Relaxed point defects in Pb5ZrTi4O15 (Cmm2)

Each is one defect in a periodic cell, named by the atoms that it adds and removes. Nearby atoms may have rearranged, and its site needn't be the most stable one. Unless it was free, the lattice is the bulk crystal's, which may come from another functional.

O in place of one Ti atom (O61Pb20Ti15Zr4, charge -3, atomic moments summing to 0.9 μB), loosely relaxed in r2SCAN:
100
Lattice="-5.5264 0 -8.7613 5.5264 0 -8.7613 -2.7632 -13.8224 0" pbc="T T T"
O -1.176 -4.148 -16.165
O -1.219 -7.055 -16.009
O -1.359 -9.706 -15.933
Ti -2.769 -11.017 -15.564
Ti -0.013 -2.852 -15.579
O -2.763 -11.052 -13.797
O -0.163 -2.908 -13.782
O -0.009 -8.301 -13.728
Pb -0.158 -5.556 -13.261
O -2.737 -5.427 -13.304
Pb 0.006 -11.022 -13.191
Pb -2.728 -8.166 -13.24
Pb -2.604 -3.067 -13.162
Pb -0.01 -0.041 -13.161
O -4.146 -9.662 -11.683
O -1.366 -9.659 -11.679
O 1.383 -6.932 -11.652
O -4.097 -12.388 -11.627
O -1.439 -12.384 -11.638
O 1.392 -9.667 -11.643
O -1.367 -6.943 -11.569
O 1.378 -4.184 -11.635
O 1.324 -1.468 -11.603
O -4.133 -6.955 -11.55
O -4.162 -4.173 -11.503
O -1.299 -1.492 -11.529
O -1.341 -4.17 -11.43
Ti -2.765 -10.982 -11.251
Ti 0.029 -8.296 -11.261
Ti 2.783 -5.576 -11.318
Ti -5.532 -8.298 -11.243
Ti -2.752 -5.578 -11.204
Zr -2.758 -0.047 -11.232
Zr 2.76 -0.013 -11.211
Ti 0.067 -2.863 -11.067
O -2.761 -10.968 -9.488
O -5.498 -8.399 -9.481
O -0.026 -8.313 -9.495
O 2.764 -5.54 -9.545
O -5.572 -2.749 -9.486
O 2.8 -11.013 -9.431
O -2.716 -5.58 -9.387
O 0.143 -2.857 -9.293
O -2.824 -0.007 -9.261
O 2.701 -0.033 -9.234
Pb 3.05 -3.048 -8.925
Pb -2.753 -13.794 -8.811
Pb 0.019 -10.954 -8.804
Pb -5.574 -10.95 -8.825
Pb -2.777 -8.266 -8.813
Pb 0.008 -5.697 -8.783
Pb -2.755 -2.949 -8.795
Pb 2.775 -8.047 -8.655
Pb -5.584 -5.644 -8.706
O -6.954 -12.38 -7.25
O 1.466 -12.418 -7.256
O -1.35 -12.254 -7.283
O -4.152 -9.696 -7.262
O -1.421 -9.618 -7.273
O 1.237 -7.084 -7.26
O -1.482 -1.561 -7.259
O -4.041 -12.434 -7.234
O 1.321 -9.737 -7.162
O -4.098 -6.956 -7.167
O -1.394 -6.934 -7.199
O -4.076 -4.162 -7.18
O -1.415 -4.204 -7.25
O 4.106 -1.51 -7.226
O -4.28 -1.411 -7.24
O 1.009 -1.085 -7.061
Zr -2.779 -0.02 -6.862
Zr 2.75 -0.02 -6.862
Ti -2.752 -11.009 -6.831
Ti -5.503 -8.319 -6.761
Ti -0.014 -8.317 -6.755
Ti -2.733 -5.558 -6.785
O 1.082 -4.473 -6.846
O 1.909 -3.34 -6.776
Ti -0.025 -2.765 -6.778
O -2.752 -11.005 -5.064
O 0.007 -8.271 -4.958
O -2.742 -5.536 -5.009
O -0.142 -2.778 -5.005
O 0.033 -13.814 -4.869
O -2.776 -0.003 -4.879
Pb 0.296 -5.575 -4.525
Pb 0.025 -0.045 -4.46
Pb 0.014 -11.032 -4.434
Pb -2.738 -8.292 -4.431
Pb -2.751 -2.875 -4.438
O -1.426 -12.384 -2.857
O -1.368 -9.68 -2.89
O -1.421 -4.149 -2.868
O 1.313 -1.453 -2.911
O -1.353 -1.445 -2.871
O -4.107 -12.367 -2.827
O -1.384 -6.949 -2.848
Ti 0 -2.832 -2.499
Ti -2.752 -11.016 -2.429
Pb 0.021 -0.008 -0.045

O in place of one Pb atom (O61Pb19Ti16Zr4, charge +2, atomic moments summing to 1.7 μB), loosely relaxed in r2SCAN:
100
Lattice="-5.5264 0 -8.7613 5.5264 0 -8.7613 -2.7632 -13.8224 0" pbc="T T T"
O -1.668 -7.029 -16.167
O -1.29 -9.709 -16.014
O -1.301 -4.235 -15.913
Ti -2.763 -10.873 -15.665
Ti 0.048 -2.789 -15.52
O -0.127 -8.254 -13.938
O -2.767 -10.704 -13.847
O -2.765 -5.607 -13.842
O 0.037 -2.801 -13.755
Pb -0.026 -10.931 -13.174
Pb 0.039 -5.609 -13.197
Pb -2.778 -2.768 -13.138
Pb -0.002 -0.034 -13.144
Pb -2.764 -8.344 -13.017
O -4.091 -12.348 -11.604
O -1.437 -12.335 -11.6
O -4.144 -9.614 -11.579
O -1.389 -9.607 -11.576
O 1.356 -9.627 -11.578
O -4.135 -6.948 -11.609
O -1.387 -6.939 -11.611
O -4.146 -4.22 -11.629
O -1.385 -4.21 -11.625
O 1.4 -4.202 -11.609
O -1.335 -1.466 -11.595
O 1.323 -1.453 -11.573
O 1.371 -6.905 -11.549
Zr -5.535 -13.809 -11.203
Zr 0.003 -13.806 -11.226
Ti -2.762 -5.533 -11.241
Ti 0.016 -2.843 -11.219
Ti -2.766 -11.016 -11.137
Ti -5.57 -8.27 -11.079
Ti 0.046 -8.268 -11.082
Ti 2.766 -5.546 -11.085
O -2.761 -5.525 -9.456
O 2.765 -11.075 -9.368
O -2.769 -10.993 -9.381
O -5.546 -2.925 -9.44
O 0.012 -2.903 -9.442
O -5.45 -8.299 -9.333
O -0.073 -8.299 -9.336
O 2.768 -5.381 -9.346
O -5.534 -13.791 -9.22
O 2.764 -0.042 -9.225
Pb -2.763 -8.302 -8.869
Pb -5.412 -5.414 -8.915
Pb -0.123 -5.412 -8.916
Pb 2.77 -2.681 -8.896
Pb -2.765 -13.806 -8.762
Pb -5.601 -11.037 -8.849
Pb 0.076 -11.047 -8.839
Pb -2.772 -2.763 -8.792
O 2.764 -7.722 -7.863
O 1.668 -7.029 -7.407
O 1.291 -9.713 -7.263
O -4.217 -6.869 -7.252
O -1.303 -6.869 -7.254
O -4.119 -4.164 -7.262
O -1.405 -4.159 -7.266
O -6.984 -12.363 -7.192
O -4.106 -12.358 -7.192
O -1.434 -12.391 -7.193
O 1.449 -12.383 -7.197
O -1.417 -9.654 -7.203
O -4.095 -9.641 -7.191
O 1.312 -4.218 -7.158
O 1.329 -1.489 -7.213
O 4.186 -1.513 -7.196
O -4.188 -1.448 -7.201
O -1.341 -1.431 -7.21
Ti -5.451 -8.405 -6.942
Ti -0.07 -8.405 -6.946
Zr -5.547 -13.791 -6.785
Ti -2.758 -11.052 -6.769
Ti -2.764 -5.565 -6.842
Ti 2.762 -5.276 -6.821
Ti -0.049 -2.782 -6.765
Zr 2.779 -0.008 -6.806
O 0.128 -8.267 -5.181
O -2.762 -5.568 -5.085
O -2.758 -11.003 -5.007
O -0.039 -2.818 -5.003
O -5.529 -13.808 -4.808
O 2.76 -0.027 -4.827
Pb -2.753 -13.762 -4.378
Pb 0.021 -10.942 -4.42
Pb -0.037 -5.601 -4.437
Pb -2.755 -2.871 -4.411
Pb -2.762 -8.281 -4.343
O -1.395 -4.213 -2.855
O -1.437 -12.353 -2.806
O -4.092 -12.343 -2.8
O -1.351 -9.634 -2.82
O -1.371 -6.911 -2.784
O -1.343 -1.473 -2.796
O 1.34 -1.48 -2.819
Ti -0.016 -2.837 -2.455
Ti -2.762 -10.981 -2.368
Pb -2.752 -13.753 -0.012

O in place of one Pb atom (O61Pb19Ti16Zr4, charge -2), loosely relaxed in r2SCAN:
100
Lattice="-5.5264 0 -8.7613 5.5264 0 -8.7613 -2.7632 -13.8224 0" pbc="T T T"
O -1.365 -9.713 -16.024
O -1.416 -6.966 -15.971
O -1.388 -4.256 -16.026
Ti -0.008 -2.829 -15.573
Ti -2.842 -10.952 -15.524
O -1.506 -12.397 -15.061
O -0.012 -8.312 -13.839
O -2.777 -5.532 -13.821
O -0.015 -2.907 -13.792
O -2.961 -10.759 -13.748
Pb 0.033 -10.99 -13.208
Pb -2.795 -8.295 -13.208
Pb -0.002 -5.518 -13.207
Pb -2.777 -2.812 -13.204
Pb -0.06 -0.075 -13.155
O -1.424 -12.386 -11.681
O 1.347 -9.628 -11.683
O -4.099 -12.401 -11.634
O -4.188 -9.644 -11.584
O -1.389 -9.636 -11.638
O -4.168 -6.914 -11.616
O -1.387 -6.91 -11.611
O 1.378 -6.924 -11.636
O -4.154 -4.207 -11.638
O -1.407 -4.197 -11.624
O 1.361 -4.215 -11.616
O -1.34 -1.484 -11.623
O 1.341 -1.473 -11.597
Ti -2.765 -11.013 -11.256
Ti -5.547 -8.279 -11.224
Ti -0.012 -8.271 -11.226
Ti -2.773 -5.564 -11.215
Ti 2.754 -5.535 -11.225
Ti -0.003 -2.852 -11.2
Zr -2.827 -0.02 -11.191
Zr 2.792 -0.005 -11.179
O -2.75 -11.015 -9.488
O 2.657 -10.819 -9.481
O -5.572 -8.312 -9.45
O 0.007 -8.297 -9.46
O -2.781 -5.557 -9.45
O 2.749 -5.532 -9.459
O -5.514 -2.958 -9.393
O -0.009 -2.858 -9.435
O -0.043 -13.785 -9.223
O -2.641 -0.131 -9.249
Pb -5.5 -10.933 -8.899
Pb 2.747 -8.309 -8.861
Pb 0.035 -11.012 -8.811
Pb -2.758 -8.308 -8.822
Pb -5.535 -5.543 -8.823
Pb 0.001 -5.527 -8.817
Pb -2.811 -2.843 -8.815
Pb 2.815 -2.832 -8.782
Pb -0.002 -0.015 -8.808
O -7.104 -12.495 -7.78
O -4.17 -12.347 -7.263
O -4.161 -9.658 -7.301
O 1.391 -9.552 -7.265
O -1.404 -6.933 -7.262
O -4.173 -4.282 -7.252
O 1.396 -4.177 -7.259
O -1.491 -12.41 -7.215
O -1.374 -9.658 -7.247
O -4.147 -6.966 -7.241
O 1.337 -6.876 -7.235
O -1.401 -4.199 -7.242
O -1.307 -1.455 -7.25
O 1.335 -1.457 -7.244
O 1.307 -12.2 -7.088
O -4.105 -1.627 -7.103
O 4.149 -1.564 -7.129
Zr -2.844 -0.038 -6.966
Zr 2.847 -0.008 -6.895
Ti -2.782 -11.036 -6.838
Ti -5.545 -8.29 -6.842
Ti -0.018 -8.262 -6.83
Ti -2.782 -5.563 -6.83
Ti 2.751 -5.567 -6.823
Ti 0.001 -2.812 -6.848
O -2.813 -11.009 -5.069
O -0.002 -8.282 -5.064
O -2.779 -5.572 -5.065
O -0.031 -2.808 -5.074
O -2.561 -0.189 -4.912
O 2.787 -0.024 -4.889
Pb -2.775 -8.274 -4.45
Pb -2.757 -2.712 -4.489
Pb -0.112 -0.056 -4.49
Pb -0.003 -11.043 -4.439
Pb -0.019 -5.519 -4.429
O -4.111 -12.361 -2.883
O -1.409 -9.612 -2.891
O -1.395 -6.911 -2.88
O -1.386 -4.2 -2.858
O -1.42 -12.337 -2.785
O -1.325 -1.485 -2.8
O 1.343 -1.516 -2.836
Ti -2.777 -10.995 -2.452
Ti -0.004 -2.846 -2.389

O in place of one Pb atom (O61Pb19Ti16Zr4, charge -4), loosely relaxed in r2SCAN:
100
Lattice="-5.5264 0 -8.7613 5.5264 0 -8.7613 -2.7632 -13.8224 0" pbc="T T T"
O -1.354 -9.668 -16
O -1.393 -6.922 -15.977
O -1.392 -4.202 -15.982
Ti -2.772 -11.054 -15.573
Ti 0.006 -2.861 -15.485
O -2.783 -11.055 -13.801
O 0.019 -8.314 -13.843
O -2.765 -5.643 -13.773
O 0.03 -2.877 -13.738
Pb -2.878 -13.76 -13.186
Pb 0.032 -10.988 -13.152
Pb -2.781 -8.262 -13.154
Pb -0.043 -5.539 -13.182
O -1.379 -4.271 -11.652
O -1.421 -12.347 -11.576
O -1.345 -9.655 -11.608
O -4.126 -9.632 -11.556
O 1.39 -9.632 -11.607
O -4.127 -6.958 -11.598
O -1.385 -6.961 -11.618
O 1.376 -6.949 -11.614
O 1.362 -4.252 -11.626
O -1.254 -1.37 -11.575
O -4.061 -12.327 -11.475
O -4.214 -4.266 -11.537
O 1.37 -1.506 -11.485
Ti -2.772 -5.481 -11.256
Ti -0.076 -2.851 -11.325
Zr 2.757 -0.021 -11.267
Ti -5.518 -8.262 -11.169
Ti 0 -8.267 -11.165
Ti 2.741 -5.564 -11.186
Zr -2.747 -0.059 -11.214
Ti -2.748 -10.977 -11.128
O -0.192 -2.972 -9.56
O -2.751 -5.494 -9.466
O -5.551 -2.864 -9.461
O -2.707 -10.954 -9.358
O 2.746 -11.006 -9.361
O -5.518 -8.278 -9.4
O 0.007 -8.283 -9.403
O 2.71 -5.56 -9.404
O 0.199 -13.722 -9.295
O -2.672 -0.066 -9.201
Pb 2.893 -2.92 -8.989
Pb -0.023 -0.075 -8.935
Pb 0.052 -11.154 -8.757
Pb -5.513 -11.031 -8.766
Pb -2.738 -8.283 -8.795
Pb 2.746 -8.262 -8.763
Pb -5.498 -5.507 -8.807
Pb -0.033 -5.391 -8.757
Pb -2.646 -2.914 -8.75
Pb 5.461 -0.061 -8.768
O 1.421 -1.502 -7.898
O -4.124 -9.642 -7.251
O -4.152 -6.927 -7.255
O -1.426 -12.472 -7.188
O -6.921 -12.395 -7.196
O 1.44 -12.415 -7.182
O -4.101 -12.345 -7.23
O -1.344 -9.681 -7.217
O 1.404 -9.648 -7.207
O -1.408 -6.963 -7.193
O 1.385 -6.91 -7.192
O -1.471 -4.252 -7.226
O -4.186 -4.239 -7.195
O 4.243 -1.466 -7.216
O 1.377 -4.159 -7.133
O -4.132 -1.522 -7.118
O -1.116 -1.414 -7.065
Ti -2.731 -11.03 -6.832
Ti -5.524 -8.281 -6.842
Ti 0.006 -8.284 -6.813
Ti -2.752 -5.567 -6.779
Ti 2.755 -5.535 -6.761
Zr -2.707 -0.049 -6.822
Zr 2.659 -0.218 -6.742
Ti 0.397 -2.583 -6.512
O 1.559 -1.538 -5.54
O -2.746 -10.984 -5.065
O 0.004 -8.292 -5.054
O -2.742 -5.564 -5.003
O -5.468 -13.787 -4.844
O 0.239 -13.477 -4.77
O -0.265 -3.08 -4.841
Pb 0.041 -11.07 -4.416
Pb -2.737 -8.3 -4.39
Pb -0.001 -5.462 -4.446
Pb -2.666 -2.885 -4.428
Pb 0.047 -0.007 -4.358
O -1.342 -1.473 -2.856
O -4.093 -12.305 -2.806
O -1.391 -12.315 -2.768
O -1.39 -9.611 -2.797
O -1.388 -6.927 -2.807
O -1.462 -4.21 -2.765
O 1.257 -1.366 -2.688
Ti 0.076 -2.834 -2.495
Ti -2.747 -10.994 -2.373

O in place of one Pb atom (O61Pb19Ti16Zr4, charge +3, atomic moments summing to 0.9 μB), loosely relaxed in r2SCAN:
100
Lattice="-5.5264 0 -8.7613 5.5264 0 -8.7613 -2.7632 -13.8224 0" pbc="T T T"
Pb -2.752 -13.757 -17.517
O -1.674 -7.036 -16.367
O -1.307 -9.712 -16.153
O -1.456 -12.345 -15.916
O -1.3 -4.271 -15.85
Ti -2.764 -10.846 -15.717
Ti 0.046 -2.79 -15.497
O -0.564 -8.192 -14.035
O -2.765 -10.422 -13.922
O -2.765 -5.944 -13.95
O 0.039 -2.784 -13.731
Pb -0.051 -10.94 -13.169
Pb 0.002 -5.632 -13.222
Pb -2.782 -2.743 -13.14
Pb -0.002 -0.073 -13.145
Pb -2.764 -8.288 -13.032
O -4.092 -12.322 -11.604
O -1.43 -12.296 -11.594
O -4.125 -9.587 -11.612
O -1.416 -9.569 -11.607
O 1.331 -9.615 -11.573
O -4.094 -6.982 -11.642
O -1.423 -6.966 -11.643
O -4.143 -4.254 -11.634
O -1.386 -4.242 -11.629
O 1.408 -4.193 -11.607
O -1.338 -1.48 -11.593
O 1.306 -1.439 -11.551
O 1.345 -6.908 -11.533
Zr -5.526 -13.814 -11.201
Zr -0.001 -13.808 -11.226
Ti -2.762 -5.527 -11.201
Ti 0.019 -2.857 -11.218
Ti -2.767 -10.989 -11.122
Ti 2.767 -5.515 -11.092
Ti -5.551 -8.271 -11.047
Ti 0.024 -8.265 -11.044
O 2.769 -11.139 -9.388
O -2.764 -10.941 -9.363
O -2.761 -5.542 -9.42
O 2.768 -5.316 -9.352
O -5.545 -2.939 -9.437
O 0.015 -2.918 -9.439
O -5.399 -8.306 -9.299
O -0.128 -8.303 -9.298
O -5.545 -13.779 -9.212
O 2.767 -0.018 -9.213
Pb -5.57 -11.097 -8.866
Pb 0.045 -11.108 -8.854
Pb -5.39 -5.389 -8.893
Pb -0.143 -5.386 -8.891
Pb 2.778 -2.671 -8.891
Pb -2.764 -8.293 -8.786
Pb -2.771 -2.751 -8.76
Pb -2.773 -13.819 -8.727
O 2.764 -7.716 -8.08
O 1.674 -7.036 -7.604
O 1.306 -9.718 -7.405
O -1.437 -12.385 -7.174
O 1.448 -12.369 -7.157
O -4.101 -12.347 -7.181
O -4.244 -6.87 -7.177
O -1.28 -6.872 -7.18
O -4.117 -4.16 -7.237
O -1.406 -4.153 -7.239
O 1.333 -1.494 -7.2
O 4.182 -1.523 -7.181
O -4.186 -1.446 -7.178
O -1.339 -1.427 -7.187
O -4.129 -9.618 -7.062
O -1.386 -9.635 -7.072
O 1.312 -4.252 -7.095
Ti -5.53 -8.411 -7.002
Ti 0.006 -8.412 -7.008
Ti 2.763 -5.339 -6.887
Zr -5.547 -13.78 -6.764
Ti -2.765 -5.576 -6.803
Zr 2.785 -0.005 -6.788
Ti -2.76 -11.037 -6.719
Ti -0.043 -2.783 -6.738
O 0.563 -8.208 -5.279
O -2.762 -5.553 -5.05
O -2.761 -11.029 -4.962
O -0.036 -2.812 -4.976
O -5.536 -13.8 -4.788
O 2.763 -0.046 -4.811
Pb -0.006 -5.622 -4.457
Pb -2.762 -13.773 -4.38
Pb 0.053 -10.945 -4.412
Pb -2.746 -2.886 -4.417
Pb -2.764 -8.275 -4.267
O -1.393 -4.21 -2.855
O -1.431 -12.36 -2.812
O -4.099 -12.339 -2.804
O -1.329 -9.626 -2.82
O -1.346 -6.919 -2.767
O -1.34 -1.468 -2.767
O 1.353 -1.495 -2.811
Ti -0.019 -2.84 -2.455
Ti -2.763 -11.009 -2.381

O in place of one Pb atom (O61Pb19Ti16Zr4, charge +1, atomic moments summing to 0.9 μB), loosely relaxed in r2SCAN:
100
Lattice="-5.5264 0 -8.7613 5.5264 0 -8.7613 -2.7632 -13.8224 0" pbc="T T T"
O -1.671 -7.047 -16.114
O -1.289 -9.725 -15.904
O -1.297 -4.235 -15.945
Ti -2.767 -10.933 -15.576
Ti 0.049 -2.792 -15.531
O 0.019 -8.258 -13.893
O -2.77 -10.972 -13.796
O -2.764 -5.513 -13.839
O 0.038 -2.829 -13.769
Pb -2.767 -13.76 -13.156
Pb -0.021 -10.938 -13.161
Pb 0.051 -5.584 -13.169
Pb -2.765 -8.301 -13.133
Pb -2.765 -2.786 -13.141
O -4.094 -12.346 -11.593
O -1.442 -12.346 -11.583
O -4.153 -9.606 -11.599
O -1.376 -9.608 -11.598
O 1.359 -9.631 -11.576
O -4.154 -6.91 -11.568
O -1.369 -6.909 -11.568
O -4.137 -4.194 -11.627
O -1.388 -4.19 -11.623
O 1.401 -4.207 -11.609
O -1.331 -1.457 -11.591
O 1.339 -1.467 -11.578
O 1.379 -6.903 -11.54
Zr -5.526 -13.802 -11.202
Zr -0.002 -13.803 -11.231
Ti -2.767 -10.976 -11.169
Ti -2.761 -5.552 -11.229
Ti 0.011 -2.827 -11.22
Ti -5.557 -8.267 -11.094
Ti 0.032 -8.267 -11.095
Ti 2.765 -5.563 -11.079
O 2.762 -11.05 -9.375
O -2.772 -10.95 -9.412
O -2.759 -5.512 -9.442
O -5.541 -2.914 -9.444
O 0.016 -2.894 -9.444
O -5.463 -8.314 -9.343
O -0.061 -8.319 -9.344
O 2.769 -5.409 -9.337
O -5.53 -13.8 -9.224
O 2.761 -0.056 -9.234
Pb -2.768 -8.323 -8.894
Pb -5.409 -5.436 -8.918
Pb -0.124 -5.433 -8.923
Pb 2.768 -2.681 -8.906
Pb -2.77 -13.783 -8.787
Pb -5.644 -10.999 -8.839
Pb 0.117 -11.005 -8.833
Pb -2.769 -2.775 -8.81
O 2.762 -7.737 -7.816
O 1.667 -7.045 -7.355
O -4.22 -6.871 -7.264
O -1.3 -6.869 -7.268
O -4.118 -4.168 -7.279
O -1.403 -4.161 -7.281
O -6.985 -12.386 -7.226
O -4.103 -12.36 -7.208
O -1.43 -12.387 -7.21
O 1.451 -12.409 -7.23
O -1.43 -9.654 -7.225
O 1.278 -9.733 -7.154
O -4.092 -9.647 -7.216
O 1.314 -4.213 -7.187
O -4.185 -1.454 -7.21
O 1.327 -1.487 -7.23
O 4.184 -1.519 -7.202
O -1.339 -1.432 -7.228
Ti -5.433 -8.411 -6.894
Ti -0.095 -8.409 -6.898
Ti -2.765 -5.567 -6.859
Zr -5.538 -13.797 -6.8
Ti -2.76 -11.055 -6.781
Ti 2.764 -5.262 -6.823
Ti -0.049 -2.783 -6.784
Zr 2.773 -0.016 -6.819
O -0.018 -8.26 -5.137
O -2.763 -5.566 -5.103
O -2.758 -10.998 -5.02
O -0.038 -2.823 -5.024
O -5.532 -13.801 -4.823
O 0.001 -13.817 -4.839
Pb -2.756 -13.762 -4.378
Pb 0.017 -10.947 -4.404
Pb -2.762 -8.271 -4.363
Pb -0.047 -5.585 -4.41
Pb -2.76 -2.867 -4.409
O -1.395 -4.209 -2.854
O -1.439 -12.351 -2.809
O -4.087 -12.349 -2.804
O -1.359 -9.632 -2.811
O -1.376 -6.903 -2.781
O -1.342 -1.472 -2.813
O 1.334 -1.462 -2.829
Ti -0.007 -2.834 -2.458
Ti -2.763 -10.963 -2.373
Pb -2.754 -13.749 -0.032

O in place of one Pb atom (O61Pb19Ti16Zr4, charge -1, atomic moments summing to 0.9 μB), loosely relaxed in r2SCAN:
100
Lattice="-5.5264 0 -8.7613 5.5264 0 -8.7613 -2.7632 -13.8224 0" pbc="T T T"
O -1.358 -9.736 -15.997
O -1.425 -6.978 -15.968
O -1.386 -4.254 -16.028
Ti -0.004 -2.815 -15.589
Ti -2.883 -10.902 -15.524
O -1.531 -12.455 -15.035
O -2.985 -10.747 -13.751
O -0.014 -8.306 -13.828
O -2.776 -5.526 -13.819
O -0.022 -2.88 -13.803
Pb 0.043 -10.981 -13.191
Pb -2.796 -8.278 -13.21
Pb -0.006 -5.511 -13.206
Pb -2.78 -2.809 -13.21
Pb -0.115 -0.087 -13.123
O -1.432 -12.387 -11.725
O 1.334 -9.641 -11.69
O -4.102 -12.411 -11.648
O -4.204 -9.655 -11.581
O -1.392 -9.642 -11.644
O -4.167 -6.921 -11.603
O -1.387 -6.906 -11.612
O 1.378 -6.926 -11.635
O -4.15 -4.208 -11.633
O -1.405 -4.188 -11.623
O 1.367 -4.208 -11.624
O -1.33 -1.464 -11.627
O 1.333 -1.461 -11.628
Ti -2.778 -11.008 -11.275
Ti -5.55 -8.284 -11.222
Ti -0.017 -8.263 -11.234
Ti -2.775 -5.561 -11.212
Ti 2.758 -5.543 -11.224
Ti 0.001 -2.857 -11.205
Zr -2.837 -0.016 -11.164
Zr 2.799 -0.01 -11.204
O -2.784 -11.021 -9.502
O 2.659 -10.835 -9.464
O 0.006 -8.3 -9.467
O 2.744 -5.537 -9.459
O -5.576 -8.345 -9.443
O -2.779 -5.552 -9.447
O -5.505 -2.958 -9.385
O 0.004 -2.855 -9.443
O -0.057 -13.772 -9.243
O -2.652 -0.114 -9.231
Pb -5.459 -10.894 -8.879
Pb 2.743 -8.287 -8.871
Pb 0.02 -11.004 -8.83
Pb -2.759 -8.293 -8.82
Pb -5.534 -5.539 -8.818
Pb -0.002 -5.529 -8.815
Pb -2.806 -2.866 -8.826
Pb 2.822 -2.843 -8.8
Pb 0.021 -0.022 -8.827
O -7.137 -12.504 -7.681
O -4.193 -12.331 -7.251
O -4.162 -9.652 -7.315
O 1.388 -9.542 -7.268
O -1.412 -6.936 -7.255
O -4.166 -4.273 -7.254
O 1.404 -4.181 -7.262
O -1.282 -1.461 -7.257
O 1.351 -1.464 -7.252
O -1.505 -12.419 -7.22
O -1.373 -9.664 -7.249
O -4.155 -6.961 -7.231
O 1.33 -6.877 -7.231
O -1.394 -4.199 -7.238
O 4.165 -1.548 -7.165
O 1.309 -12.192 -7.113
O -4.096 -1.618 -7.114
Zr -2.779 -0.086 -6.946
Zr 2.857 -0.006 -6.928
Ti -2.782 -11.04 -6.834
Ti -5.55 -8.285 -6.833
Ti -0.032 -8.254 -6.821
Ti -2.783 -5.558 -6.822
Ti 2.753 -5.566 -6.823
Ti 0.025 -2.825 -6.845
O -2.819 -11.008 -5.067
O -0.011 -8.285 -5.056
O -2.778 -5.564 -5.057
O -0.009 -2.813 -5.072
O -2.516 -0.191 -4.911
O 2.832 -0.021 -4.91
Pb -2.777 -8.277 -4.453
Pb -2.752 -2.752 -4.48
Pb -0.088 -0.061 -4.495
Pb -0.026 -11.049 -4.449
Pb -0.017 -5.519 -4.42
O -4.118 -12.351 -2.896
O -1.422 -9.613 -2.883
O -1.394 -6.913 -2.87
O -1.384 -4.198 -2.852
O -1.425 -12.343 -2.778
O -1.316 -1.483 -2.796
O 1.351 -1.516 -2.833
Ti -2.776 -11 -2.437
Ti 0 -2.846 -2.382

O in place of one Pb atom (O61Pb19Ti16Zr4, charge -3, atomic moments summing to 0.9 μB), loosely relaxed in r2SCAN:
100
Lattice="-5.5264 0 -8.7613 5.5264 0 -8.7613 -2.7632 -13.8224 0" pbc="T T T"
O -1.357 -9.656 -15.992
O -1.375 -6.918 -15.974
O -1.381 -4.203 -15.981
Ti -2.763 -11.039 -15.567
Ti 0.009 -2.855 -15.484
O -2.773 -11.048 -13.797
O 0.022 -8.311 -13.829
O -2.758 -5.65 -13.771
O 0.05 -2.874 -13.738
Pb -2.853 -13.786 -13.164
Pb -2.768 -8.256 -13.151
Pb -0.046 -5.532 -13.17
Pb 0.023 -10.987 -13.145
O -1.424 -12.362 -11.566
O -1.347 -9.658 -11.599
O -4.131 -9.643 -11.556
O 1.39 -9.638 -11.607
O -4.117 -6.962 -11.58
O -1.377 -6.957 -11.604
O 1.387 -6.947 -11.607
O -1.369 -4.264 -11.608
O 1.373 -4.245 -11.619
O -4.068 -12.336 -11.499
O -4.214 -4.274 -11.506
O 1.381 -1.509 -11.513
O -1.241 -1.368 -11.543
Ti -0.071 -2.846 -11.283
Ti -5.506 -8.267 -11.158
Ti 0.005 -8.266 -11.165
Ti 2.753 -5.561 -11.179
Ti -2.761 -5.48 -11.225
Zr -2.761 -0.069 -11.244
Zr 2.761 -0.026 -11.226
Ti -2.748 -10.984 -11.131
O -0.148 -2.955 -9.517
O -5.548 -2.834 -9.455
O -2.721 -10.972 -9.361
O 2.76 -10.994 -9.368
O -5.512 -8.282 -9.388
O 0.013 -8.289 -9.402
O -2.733 -5.505 -9.433
O 2.73 -5.55 -9.399
O 0.171 -13.756 -9.255
O -2.684 -0.055 -9.227
Pb 2.906 -2.929 -8.92
Pb -0.067 -0.012 -8.894
Pb 0.045 -11.092 -8.763
Pb -5.525 -11.014 -8.772
Pb -2.735 -8.267 -8.793
Pb 2.761 -8.266 -8.77
Pb -5.469 -5.521 -8.791
Pb -0.005 -5.432 -8.792
Pb -2.654 -2.875 -8.758
Pb 5.479 -0.076 -8.776
O 1.394 -1.497 -7.807
O -6.92 -12.383 -7.203
O -4.079 -12.377 -7.243
O -1.412 -12.432 -7.198
O 1.449 -12.404 -7.192
O -4.131 -9.651 -7.243
O -1.351 -9.661 -7.221
O 1.396 -9.654 -7.213
O -4.127 -6.924 -7.235
O -1.381 -6.936 -7.203
O 1.403 -6.925 -7.199
O -4.151 -4.219 -7.195
O -1.4 -4.205 -7.207
O 1.373 -4.193 -7.164
O 4.237 -1.471 -7.214
O -4.158 -1.5 -7.14
O -1.21 -1.459 -7.127
Ti -2.731 -11.016 -6.826
Ti -5.514 -8.276 -6.829
Ti 0.017 -8.275 -6.81
Ti -2.727 -5.55 -6.786
Ti 2.761 -5.549 -6.759
Zr 2.714 -0.136 -6.777
Zr -2.736 -0.037 -6.814
Ti 0.166 -2.765 -6.599
O 1.434 -1.539 -5.795
O -2.754 -10.987 -5.061
O 0.012 -8.286 -5.051
O -2.725 -5.558 -5.019
O -0.249 -3.089 -4.88
O -5.471 -13.785 -4.84
O 0.209 -13.544 -4.793
Pb -2.767 -13.805 -4.362
Pb 0.041 -11.058 -4.405
Pb -2.74 -8.296 -4.391
Pb 0.022 -5.521 -4.409
Pb -2.735 -2.868 -4.388
O -1.333 -1.462 -2.857
O -4.09 -12.325 -2.801
O -1.397 -12.321 -2.783
O -1.38 -9.614 -2.8
O -1.373 -6.921 -2.804
O -1.451 -4.2 -2.765
O 1.273 -1.395 -2.774
Ti 0.068 -2.837 -2.485
Ti -2.745 -10.99 -2.378
